Relaxed structures: amorphous SiO2/HfO2 with an oxide layer of 75% Pm and 25% Nb

Each slab has the added oxide between SiO2 below and HfO2 above. Learned potentials melted, quenched and relaxed it. DFT then relaxed only its middle, for up to 12 steps.

A slab (Hf24Nb2O110Pm6Si24), relaxed in r2SCAN:
166
Lattice="10.5 0 0 0 10.5 0 0 0 30" pbc="T T F"
O 0.204 5.249 5.467
O 2.096 7.242 5.6
O 9.776 2.42 5.721
O 10 7.893 5.822
O 7.37 8.236 5.805
O 7.091 1.838 5.867
O 4.869 7.239 5.936
O 8.949 10.359 5.931
Si 0.604 6.722 6.087
Si 10.411 3.842 6.304
Si 8.625 1.405 6.353
Si 3.409 7.758 6.445
Si 8.78 8.806 6.404
O 4.255 3.054 6.472
O 3.461 9.398 6.469
Si 6.324 7.329 6.658
Si 5.748 2.313 6.755
O 7.015 5.874 6.847
O 1.421 3.504 6.887
O 9.135 4.276 7.216
O 5.224 0.851 7.276
Si 2.862 2.906 7.393
Si 3.783 0.12 7.5
O 2.651 1.291 7.463
O 6.499 3.457 7.627
Si 7.624 4.631 7.671
O 0.657 6.54 7.705
O 3.221 7.095 7.923
O 8.755 1.414 7.997
O 6.136 8.044 8.121
O 8.639 8.682 8.052
Si 1.826 6.92 8.746
O 3.176 3.6 8.852
Si 7.291 8.768 9.011
O 3.758 9.966 8.961
O 7.843 4.937 9.234
O 7.026 10.352 9.259
Si 8.194 0.975 9.448
O 1.605 8.357 9.444
O 2.071 5.79 9.861
Si 2.587 9.548 10.04
O 1.542 0.321 10.163
O 7.661 2.343 10.172
Si 2.848 4.42 10.194
O 9.35 0.266 10.335
O 7.462 8.009 10.424
Si 8.045 3.903 10.456
O 9.618 3.979 10.823
O 4.3 4.62 10.898
Si 0.266 0.375 11.147
O 1.831 3.632 11.175
O 3.173 9.164 11.464
O 7.044 4.471 11.643
Si 0.329 3.389 11.739
O 5.638 6.697 11.834
O 0.169 1.804 11.901
Si 5.469 5.077 11.907
Si 6.802 7.838 11.904
O 0.363 9.751 12.3
O 6.362 9.348 12.357
O 7.893 7.344 13.005
O 0.107 4.065 13.16
O 5.259 4.522 13.392
O 4.968 0.946 13.52
Pm 2.502 9.173 13.554
Pm 9.145 9.283 13.723
Si 5.99 10.244 13.705
Pm 7.638 5.17 14.18
O 2.988 7.095 14.212
O 7.432 0.243 14.317
O 2.261 0.937 14.348
Pm 3.984 2.747 14.458
O 2.351 4.45 14.538
O 5.348 9.107 14.731
O 9.727 6.068 14.762
O 0.465 8.612 14.88
Hf 0.199 4.413 15.049
O 8.918 3.544 15.244
Si 2.735 5.896 15.177
O 10.142 0.809 15.575
O 6.366 6.197 15.843
O 8.406 8.319 15.819
O 5.551 3.607 15.91
Nb 1.45 0.815 16.01
O 1.365 6.049 16.166
Hf 6.466 8.374 16.206
Pm 8.106 1.54 16.301
Hf 10.228 7.455 16.252
O 3.887 5.71 16.352
O 2.257 2.463 16.541
Si 5.389 5.061 16.553
O 2.331 9.755 16.55
O 6.779 10.098 17.105
O 8.872 5.992 17.266
O 7.733 3.142 17.936
O 5.878 5.14 18.135
O 6.324 7.8 18.241
O 0.681 7.99 18.158
O 9.04 0.495 18.26
O 1.137 0.845 18.33
O 3.695 0.828 18.431
O 0.897 4.072 18.4
Pm 2.308 6.048 18.41
O 3.6 7.962 18.365
O 3.59 4.165 18.463
Nb 7.65 6.064 18.604
Hf 2.493 9.624 18.6
Hf 2.449 2.553 18.706
Hf 7.639 9.637 18.929
O 8.58 7.746 19.118
O 6.762 1.062 19.314
Si 7.566 2.503 19.366
Hf 10.274 0.788 19.872
O 8.655 5.175 19.858
Hf 4.89 4.467 20.016
Hf 4.935 7.8 19.963
Hf 4.87 0.778 20.082
O 9.041 2.474 20.119
Hf 10.36 4.209 20.055
Hf 10.319 8.006 20.051
O 3.915 2.56 20.31
O 3.769 6.13 20.264
O 1.163 9.575 20.326
O 3.802 9.579 20.277
O 6.53 3.169 20.432
O 0.808 6.125 20.369
O 6.333 6.191 20.435
O 9.139 9.711 20.429
O 1.137 2.519 20.451
O 6.299 9.451 20.46
O 5.211 0.874 22.144
O 10.463 0.875 22.142
O 5.211 4.375 22.145
O 10.462 4.373 22.14
O 5.212 7.873 22.141
O 10.461 7.88 22.142
O 2.491 0.878 22.337
O 7.741 0.872 22.342
O 2.49 4.377 22.339
O 7.739 4.371 22.339
O 2.49 7.88 22.334
O 7.74 7.875 22.34
Hf 1.376 2.627 22.625
Hf 6.625 2.621 22.628
Hf 1.376 6.129 22.622
Hf 6.626 6.123 22.627
Hf 1.373 9.629 22.623
Hf 6.625 9.624 22.628
Hf 3.959 0.875 23.728
Hf 9.213 0.873 23.73
Hf 3.962 4.376 23.73
Hf 9.213 4.373 23.726
Hf 3.959 7.877 23.725
Hf 9.212 7.876 23.728
O 0.007 2.627 24.098
O 5.256 2.624 24.102
O 0.008 6.128 24.095
O 2.816 6.129 24.149
O 5.258 6.128 24.101
O 0.004 9.629 24.098
O 5.25 9.624 24.096
O 2.814 2.628 24.154
O 8.066 2.624 24.155
O 8.068 6.123 24.151
O 2.809 9.628 24.153
O 8.061 9.624 24.161

A slab (Hf24Nb2O110Pm6Si24), relaxed in r2SCAN:
166
Lattice="10.5 0 0 0 10.5 0 0 0 29" pbc="T T F"
O 7.592 0.254 5.017
O 5.003 0.852 5.007
O 8.409 8.034 5.022
O 10.147 10.115 5.243
O 2.281 0.068 5.293
O 7.334 5.437 5.394
O 4.732 4.597 5.457
Si 8.635 9.6 5.544
O 6.743 2.852 5.562
Si 6.46 1.243 5.677
O 2.041 4.934 5.73
Si 3.574 0.929 5.805
O 3.147 2.494 5.76
O 9.927 5.965 5.827
Si 8.407 6.592 5.852
Si 6.264 4.363 6.012
Si 3.355 4.049 6.145
Si 0.918 10.482 6.191
Si 0.693 5.272 6.598
O 0.814 1.424 6.914
O 8.428 9.501 7.154
O 3.861 0.274 7.281
O 6.341 0.931 7.27
O 0.218 3.897 7.263
O 7.872 6.981 7.345
O 0.94 9.397 7.395
O 5.873 8.886 7.46
O 6.105 4.55 7.644
O 3.555 4.084 7.771
O 1.153 6.205 7.826
Si 7.405 8.448 7.849
Si 5.293 10.36 7.922
Si 0.314 2.493 8.004
O 9.287 2.164 8.397
Si 4.897 4.13 8.684
Si 1.047 9.23 8.992
O 1.291 2.699 9.248
O 5.451 2.796 9.373
Si 0.782 6.48 9.397
O 7.622 8.527 9.447
O 4.913 10.119 9.489
O 1.637 7.845 9.595
O 10.081 9.392 9.647
O 2.073 10.285 9.57
O 9.708 6.849 9.692
O 4.953 5.336 9.773
Si 8.642 1.876 9.872
O 7.274 0.909 9.997
O 3.544 1.599 10.107
Si 9.055 8.257 10.171
Si 3.499 0.018 10.274
Si 2.325 2.544 10.448
O 7.804 3.144 10.512
O 1.156 5.431 10.547
Si 6.392 2.275 10.582
O 9.803 1.236 10.755
O 3.094 3.864 10.962
Si 5.015 6.081 11.232
O 5.748 7.477 11.236
O 3.422 6.302 11.621
Pm 6.17 9.577 11.64
Si 2.306 5.135 11.678
O 8.66 8.486 11.731
O 3.671 9.863 11.705
O 1.66 1.936 11.763
O 5.656 1.82 11.915
Si 0.073 1.65 12.124
O 5.745 5.066 12.361
O 9.93 2.975 12.664
O 8.237 6.219 12.962
O 0.152 7.227 13.01
O 0.297 0.366 13.075
O 1.915 4.648 13.137
Si 9.095 7.624 13.118
Pm 1.946 8.749 13.069
Pm 4.002 2.847 13.429
Si 6.903 5.405 13.551
O 5.851 9.424 13.802
O 3.703 7.687 13.915
O 7.607 4.088 14.121
Pm 10.067 4.664 14.101
O 8.685 8.397 14.429
O 6.139 6.383 14.592
Nb 5.21 8.069 14.866
Hf 0.577 1.111 15.039
O 2.774 1.79 15.015
O 1.62 9.607 15.016
O 5.258 2.788 15.207
O 10.326 2.89 15.34
O 9.083 0.514 15.407
Pm 7.842 2.62 15.936
O 4.017 8.62 16.303
Hf 8.652 9.274 16.279
O 8.901 5.025 16.445
O 6.639 8.733 16.425
Hf 4.176 1.893 16.609
O 0.963 0.729 16.924
O 10.374 8.497 16.95
O 5.746 0.76 17.014
Hf 1.81 9.295 16.991
O 6.824 3.673 17.73
Hf 5.255 9.384 17.744
O 3.417 0.087 17.834
O 8.651 0.09 17.978
O 9.335 3.008 17.979
O 3.978 3.297 18.061
O 2.224 7.661 18.104
Nb 8.447 4.785 18.237
O 8.295 6.95 18.18
Hf 10.277 1.349 18.492
O 5.197 7.244 18.653
Pm 10.487 7.379 19.072
O 1.013 9.885 19.066
O 1.477 2.043 19.366
Hf 5.716 3.536 19.424
O 1.818 5.475 19.388
O 6.418 9.249 19.409
Hf 3.421 6.945 19.49
O 6.869 5.23 19.648
Hf 2.658 0.251 19.745
Hf 2.58 3.691 19.662
Hf 7.134 7.285 19.707
Hf 7.708 0.251 19.785
O 6.562 1.822 19.794
O 9.499 5.318 19.785
O 3.673 8.911 20.126
O 9.34 1.421 20.224
O 3.903 1.924 20.21
O 4.209 5.01 20.155
O 8.893 8.661 20.195
O 2.671 0.023 21.786
O 7.918 0.027 21.799
O 2.675 3.528 21.786
O 7.924 3.531 21.797
O 2.672 7.032 21.79
O 7.92 7.034 21.803
O 5.2 0.025 21.992
O 10.447 0.025 21.995
O 5.204 3.527 21.987
O 10.451 3.529 21.991
O 5.202 7.027 21.984
O 10.448 7.029 21.991
Hf 4.09 1.776 22.269
Hf 9.339 1.777 22.281
Hf 4.088 5.277 22.269
Hf 9.336 5.278 22.284
Hf 4.085 8.775 22.272
Hf 9.332 8.777 22.285
Hf 1.427 0.023 23.376
Hf 6.672 0.025 23.384
Hf 1.429 3.525 23.374
Hf 6.673 3.526 23.381
Hf 1.423 7.026 23.377
Hf 6.668 7.026 23.384
O 2.722 1.773 23.74
O 2.722 5.272 23.743
O 0.282 1.777 23.803
O 5.526 1.778 23.803
O 7.969 1.779 23.752
O 0.281 5.279 23.805
O 5.525 5.279 23.801
O 7.968 5.274 23.758
O 0.279 8.774 23.808
O 2.722 8.779 23.75
O 5.525 8.773 23.803
O 7.968 8.781 23.764

A slab (Hf24Nb2O110Pm6Si24), relaxed in r2SCAN:
166
Lattice="10.5 0 0 0 10.5 0 0 0 30" pbc="T T F"
O 1.678 7.81 5.454
O 2.26 10.498 5.687
O 1.025 2.388 5.896
O 9.948 6.637 5.919
O 1.518 5.007 5.952
O 4.038 8.484 6.106
O 7.526 5.428 6.225
Si 1.042 6.544 6.235
Si 2.509 8.99 6.212
Si 2.102 1.363 6.562
O 3.497 2.172 6.552
O 5.747 3.474 6.627
O 9.637 4.157 6.645
O 5.216 6.1 6.587
O 5.687 0.768 6.712
Si 0.705 3.779 6.671
Si 9.001 5.64 6.773
Si 6.244 4.941 7.072
Si 4.938 7.596 7.114
Si 4.978 2.168 7.166
O 6.199 8.6 7.386
O 1.365 6.654 7.834
O 2.074 9.091 7.764
Si 6.011 10.142 7.853
O 1.629 1.094 8.11
O 0.963 3.523 8.274
O 8.922 6.267 8.265
O 7.383 0.137 8.521
O 4.189 7.248 8.482
O 9.574 1.588 8.57
O 6.573 4.87 8.679
O 4.911 2.234 8.809
Si 1.471 7.997 8.76
Si 0.591 2.062 8.914
O 4.709 10.22 8.879
O 10.448 8.305 9.187
Si 8.236 1.189 9.389
O 7.291 2.46 9.476
Si 9.227 7.293 9.487
Si 4.321 1 9.823
Si 7.013 3.95 9.925
O 7.829 8.03 9.896
Si 3.934 7.17 10.053
O 2.415 7.822 10.11
O 2.81 0.5 10.254
O 0.917 2.157 10.485
O 8.43 4.405 10.537
O 3.793 5.714 10.738
O 5.259 7.805 10.745
O 9.778 6.552 10.85
O 8.608 0.645 10.86
O 5.921 4.117 11.067
Si 6.825 7.813 11.172
Si 1.703 1.002 11.334
O 4.91 1.353 11.305
Si 8.733 5.563 11.604
Si 4.642 4.776 11.77
O 0.467 0.078 11.861
O 7.38 6.436 11.863
Si 9.507 0.771 12.205
O 3.693 3.547 12.165
O 6.909 8.979 12.262
O 2.552 1.363 12.646
Si 4.068 2.011 12.593
O 9.656 2.318 12.656
O 9.393 4.951 12.923
O 5.106 5.616 13.071
O 8.814 0.016 13.443
Si 9.332 3.488 13.729
Pm 1.503 7.033 13.901
O 4.705 1.862 14.019
Nb 7.404 9.343 14.061
O 7.901 3.42 14.441
O 3.628 7.551 14.501
O 8.008 7.731 14.634
O 2.668 5.061 14.688
O 0.055 3.601 14.792
Nb 4.332 5.764 14.842
O 5.87 9.927 14.78
O 1.235 8.728 15.153
O 10.46 6.226 15.303
Pm 6.573 1.747 15.548
O 5.191 4.131 15.547
Pm 7.369 5.583 15.715
Pm 3.355 9.688 15.794
Si 0.037 4.74 15.987
O 8.303 0.024 16.225
Pm 3.128 2.87 16.226
Pm 9.76 8.418 16.345
O 1.919 0.879 16.424
O 5.288 6.514 16.409
O 4.716 1.012 16.554
O 9.129 4.623 16.791
O 1.351 4.539 16.881
O 8.006 7.105 17.256
O 6.84 1.956 17.917
O 3.537 4.422 18.145
O 3.407 9.734 18.141
O 10.243 1.776 18.206
O 6.84 4.849 18.2
O 3.254 7.014 18.233
O 0.031 7.061 18.159
O 10.318 9.732 18.172
Hf 8.513 0.593 18.286
Hf 1.505 0.721 18.434
O 3.268 1.853 18.396
Hf 4.993 5.843 18.366
O 6.745 9.883 18.362
Hf 5.083 0.682 18.54
Hf 1.662 5.771 18.647
Hf 8.774 5.809 18.619
O 10.429 4.675 18.993
O 5.336 7.387 19.613
Hf 6.813 3.332 19.718
Hf 3.355 8.469 19.743
Hf 10.416 8.473 19.802
O 8.385 2.023 19.913
Hf 10.172 2.988 19.909
Hf 3.378 3.242 19.878
O 8.58 7.375 19.938
Hf 6.924 8.614 19.87
O 1.509 2.149 20.025
O 5.184 2.108 19.995
O 1.612 7.37 20.1
O 1.627 9.892 20.136
O 5.097 4.665 20.218
O 8.657 9.914 20.177
O 8.399 4.587 20.309
O 2.014 4.749 20.314
O 5.025 9.861 20.266
O 3.361 3.499 21.93
O 6.864 3.499 21.931
O 10.364 3.5 21.933
O 3.363 8.749 21.919
O 6.86 8.751 21.92
O 10.364 8.754 21.918
O 3.362 0.775 22.114
O 6.862 0.775 22.117
O 10.363 0.78 22.115
O 3.363 6.023 22.125
O 6.864 6.023 22.123
O 10.363 6.026 22.113
Hf 1.612 4.908 22.414
Hf 5.113 4.909 22.415
Hf 8.613 4.908 22.415
Hf 1.612 10.161 22.401
Hf 5.111 10.159 22.399
Hf 8.613 10.162 22.4
Hf 3.363 2.241 23.509
Hf 6.863 2.241 23.512
Hf 10.363 2.242 23.513
Hf 3.363 7.497 23.506
Hf 6.864 7.498 23.506
Hf 10.364 7.496 23.5
O 1.613 1.092 23.932
O 5.111 1.092 23.93
O 8.612 1.092 23.934
O 1.614 3.534 23.886
O 5.111 3.534 23.884
O 8.612 3.534 23.888
O 1.608 6.347 23.935
O 5.113 6.347 23.938
O 8.617 6.348 23.935
O 1.611 8.787 23.872
O 5.111 8.788 23.873
O 8.609 8.787 23.869

A slab (Hf24Nb2O110Pm6Si24), relaxed in r2SCAN:
166
Lattice="10.5 0 0 0 10.5 0 0 0 30" pbc="T T F"
O 0.426 2.668 5.434
O 5.72 2.302 5.499
O 3.056 2.138 5.556
O 8.345 2.953 5.586
O 6.562 4.777 6.064
Si 6.883 3.196 6.194
Si 4.426 1.811 6.347
Si 9.728 3.36 6.294
Si 1.737 2.535 6.389
O 10.031 4.957 6.419
O 4.343 6.039 6.389
O 3.531 8.483 6.467
O 1.696 6.511 6.568
O 4.562 0.267 6.723
Si 3.181 6.99 6.969
Si 5.746 5.693 7.113
O 1.871 3.975 7.158
Si 0.891 5.282 7.259
O 1.403 1.349 7.466
O 6.633 6.939 7.601
Si 4.098 9.515 7.59
O 4.299 2.592 7.77
O 6.863 2.815 7.789
O 9.836 2.84 7.849
O 9.449 0.381 8.323
Si 0.095 1.511 8.421
O 5.412 4.876 8.475
O 5.341 8.984 8.479
Si 5.512 3.273 8.589
O 3.284 7.019 8.603
O 7.892 8.933 8.651
O 2.936 9.624 8.741
O 0.522 5.616 8.798
Si 6.588 8.017 8.805
Si 8.546 10.158 9.44
Si 2.671 8.243 9.526
O 0.798 1.54 9.882
O 1.151 7.878 9.873
O 7.367 0.582 10.097
O 5.252 2.902 10.115
Si 0.585 6.378 10.239
O 6.345 7.366 10.23
O 9.518 9.727 10.675
O 3.475 8.387 10.897
O 9.773 6.486 11.104
O 1.782 5.642 11.226
Si 1.529 1.489 11.344
Pm 3.944 4.171 11.401
O 6.55 5.08 11.441
Si 6.972 1.055 11.6
O 2.788 0.453 11.683
O 2.117 2.906 11.735
Si 6.243 6.669 11.663
O 7.376 2.597 11.828
O 5.467 0.641 12.022
O 4.66 6.608 12.18
Si 9.622 10.348 12.161
O 0.235 1.021 12.256
Si 3.611 7.851 12.383
O 8.086 0.301 12.57
Si 6.871 3.933 12.569
Si 4.04 0.295 12.723
O 7.087 7.391 12.755
Si 1.8 5.734 12.917
O 2.287 7.296 13.111
Pm 9.168 6.942 13.245
O 4.114 9.165 13.228
O 9.812 9.216 13.296
O 5.471 3.714 13.358
O 2.925 4.746 13.487
O 8.037 4.44 13.585
O 0.398 5.447 13.609
O 3.881 0.94 14.192
Pm 10.227 3.379 14.455
O 9.749 1.155 14.785
O 1.619 9.966 14.774
Nb 8.668 9.887 14.922
O 7.074 0.367 15.131
O 8.349 8.131 15.134
Pm 3.594 3.316 15.18
Hf 3.421 9.591 15.445
O 1.53 2.458 15.558
Pm 6.964 4.23 15.703
O 3.662 7.628 15.82
O 5.64 2.412 15.972
Hf 0.781 0.681 16.096
O 9.119 4.251 16.133
O 5.109 5.327 16.296
Si 6.186 0.947 16.359
O 2.563 5.164 16.538
Si 3.783 6.241 16.607
O 9.517 10 16.629
O 5.062 10.294 16.613
O 2.391 10.256 17.029
O 6.963 0.986 17.8
O 0.549 0.949 18.303
O 7.106 3.672 18.312
O 7.166 6.287 18.322
O 3.944 6.399 18.259
Pm 9.188 5.003 18.367
O 0.585 6.284 18.366
O 0.594 3.618 18.452
O 3.914 3.782 18.555
O 7.39 9.082 18.596
O 3.814 0.958 18.703
Hf 2.091 4.96 18.696
O 0.51 9.015 18.684
O 3.816 9.004 18.674
Hf 9.215 10.054 18.705
Hf 5.618 5.04 18.815
Hf 5.541 10.2 18.831
Nb 2.185 10.26 18.985
O 8.992 1.213 19.794
Hf 7.355 2.449 19.943
Hf 0.342 2.366 19.958
Hf 0.412 7.489 20.016
Hf 7.386 7.556 19.974
Hf 3.889 2.418 20.056
O 9.127 6.521 20.132
Hf 3.886 7.575 20.085
O 5.771 1.204 20.187
O 2.231 6.374 20.243
O 2.031 1.137 20.339
O 5.58 6.407 20.301
O 9.121 3.64 20.409
O 2.139 3.673 20.463
O 5.656 3.74 20.479
O 5.626 8.942 20.48
O 2.177 8.955 20.515
O 9.167 8.987 20.46
O 0.39 2.555 22.149
O 3.892 2.555 22.145
O 7.4 2.553 22.149
O 0.389 7.807 22.138
O 3.891 7.808 22.139
O 7.395 7.802 22.141
O 0.388 5.081 22.341
O 3.889 5.08 22.342
O 7.392 5.08 22.341
O 0.389 10.334 22.332
O 3.894 10.334 22.335
O 7.393 10.33 22.33
Hf 2.137 3.966 22.631
Hf 5.64 3.968 22.633
Hf 9.14 3.962 22.636
Hf 2.139 9.219 22.619
Hf 5.642 9.216 22.622
Hf 9.141 9.213 22.619
Hf 0.39 1.298 23.728
Hf 3.893 1.302 23.727
Hf 7.393 1.295 23.728
Hf 0.388 6.554 23.724
Hf 3.888 6.555 23.725
Hf 7.391 6.553 23.727
O 9.139 0.147 24.148
O 2.14 0.152 24.147
O 2.142 2.593 24.102
O 5.64 2.594 24.102
O 9.141 2.59 24.11
O 2.137 7.847 24.091
O 5.636 7.848 24.097
O 9.14 7.845 24.097
O 5.645 0.152 24.151
O 2.137 5.405 24.155
O 5.64 5.408 24.154
O 9.138 5.404 24.158

A slab (Hf24Nb2O110Pm6Si24), relaxed in r2SCAN:
166
Lattice="10.5 0 0 0 10.5 0 0 0 30" pbc="T T F"
O 8.34 2.939 5.472
O 9.342 5.638 5.712
O 2.795 9.296 5.903
O 0.24 7.899 6.036
O 4.373 0.968 6.06
O 0.444 3.66 6.071
Si 9.357 4.074 6.158
O 2.63 5.498 6.177
O 7.881 7.636 6.433
O 5.598 9.187 6.483
O 5.832 3.13 6.601
Si 9.432 7.019 6.579
Si 4.148 9.952 6.608
O 2.979 3.093 6.677
Si 1.805 4.212 6.802
O 5.072 6.774 6.77
Si 1.552 8.604 6.775
Si 4.413 2.364 6.909
Si 7.42 2.819 6.881
Si 6.339 7.835 7.047
Si 3.541 6.37 7.225
O 8.438 3.956 7.557
O 2.469 7.542 7.64
O 0.802 9.751 7.639
O 7.462 1.465 7.814
O 9.897 6.681 8.12
O 3.784 10.035 8.2
O 1.189 4.68 8.259
O 4.423 2.023 8.497
O 3.766 5.393 8.5
O 6.7 7.83 8.624
Si 0.62 0.262 8.878
O 9.77 1.144 8.865
O 1.883 1.278 8.879
Si 3.447 0.871 9.062
Si 0.252 5.694 9.12
Si 8.202 1.289 9.268
O 1.176 6.888 9.735
O 7.73 2.74 9.928
Si 4.343 5.116 9.986
Si 6.424 7.376 10.142
O 0.81 9.65 10.136
O 5.334 3.864 10.279
O 5.109 6.49 10.304
O 7.897 0.202 10.411
O 7.699 6.455 10.413
O 9.934 5.194 10.471
O 3.765 0.656 10.625
Si 0.869 8.117 10.755
O 3.053 5.062 10.972
Si 6.656 3.264 11.063
O 9.781 7.855 11.229
Si 9.039 6.378 11.252
O 6.253 8.489 11.301
Si 7.925 0.952 11.912
O 6.496 1.842 11.931
O 1.824 7.72 11.982
O 9.207 1.887 12.108
O 7.199 4.288 12.148
Si 3.654 0.637 12.23
Nb 2.901 6.065 12.585
O 2.15 0.261 12.691
Si 5.421 8.515 12.724
O 8.834 6.108 12.811
O 4.232 7.485 12.845
O 4.764 10.028 12.785
Pm 9.847 3.799 13.027
O 4.077 1.96 13.062
O 7.694 10.439 13.112
O 4.294 5.027 13.484
O 1.62 5.103 13.461
Pm 8.923 8.483 13.668
O 1.082 2.452 13.861
O 6.466 8.108 13.916
Si 1.411 0.873 14.016
Pm 6.698 5.509 14.073
Pm 5.879 0.995 14.341
O 0.185 10.402 14.39
Pm 3.182 3.392 14.631
O 8.333 3.851 14.741
O 0.021 7.284 14.705
O 2.557 0.987 15.24
O 8.13 6.834 15.592
O 8.45 9.525 15.697
O 4.582 9.838 15.772
O 4.776 2.301 15.886
Si 9.734 6.788 16
O 5.404 5.251 16.084
O 7.188 1.528 16.189
Hf 10.224 10.067 16.354
Si 3.181 10.436 16.409
Hf 8.416 2.969 16.492
Pm 6.554 8.542 16.514
O 10.079 5.34 16.715
O 10.05 1.65 16.766
O 1.787 9.702 16.771
O 10.195 8.036 17.04
Hf 5.64 1.727 17.671
O 6.797 3.56 17.736
O 3.742 0.519 17.891
Nb 5.321 5.233 17.905
O 6.615 10.309 18.021
O 6.406 6.82 18.08
O 3.771 6.289 18.207
O 4.316 3.424 18.418
O 9.099 3.328 18.46
O 9.694 10.243 18.477
Hf 10.223 5.091 18.741
O 8.967 6.765 18.745
Hf 10.424 1.727 18.862
O 1.139 3.591 18.934
Hf 10.404 8.28 19.034
O 1.008 6.469 19.372
O 1.725 8.847 19.566
O 1.618 1.246 19.699
O 6.622 1.677 19.675
Hf 7.657 10.31 19.796
Hf 2.923 3.205 19.873
Hf 7.593 3.41 19.942
O 6.4 5.043 19.875
Hf 2.893 6.946 19.895
Hf 3.069 10.34 19.863
Hf 7.423 6.877 19.973
O 6.649 8.663 20.104
O 9.122 1.584 20.376
O 9.073 4.916 20.445
O 4.004 8.571 20.425
O 3.999 1.568 20.468
O 3.519 5.056 20.48
O 9.122 8.673 20.471
O 2.651 3.323 22.066
O 7.902 3.323 22.057
O 2.652 6.822 22.068
O 7.903 6.822 22.056
O 2.651 10.325 22.067
O 7.901 10.324 22.057
O 5.176 3.318 22.262
O 10.429 3.32 22.257
O 5.177 6.817 22.26
O 10.43 6.82 22.255
O 5.176 10.318 22.262
O 10.428 10.318 22.258
Hf 9.316 1.569 22.542
Hf 9.316 5.069 22.541
Hf 9.316 8.568 22.541
Hf 4.063 1.569 22.554
Hf 4.063 5.068 22.553
Hf 4.065 8.568 22.552
Hf 1.398 3.318 23.649
Hf 6.653 3.317 23.644
Hf 1.398 6.818 23.649
Hf 6.652 6.817 23.643
Hf 1.399 10.318 23.65
Hf 6.653 10.317 23.644
O 2.693 1.572 24.026
O 7.946 1.571 24.014
O 2.693 5.069 24.025
O 7.945 5.07 24.012
O 2.693 8.571 24.023
O 7.945 8.57 24.011
O 0.252 1.568 24.07
O 5.506 1.568 24.075
O 0.251 5.07 24.071
O 5.505 5.068 24.075
O 0.251 8.567 24.072
O 5.505 8.567 24.075
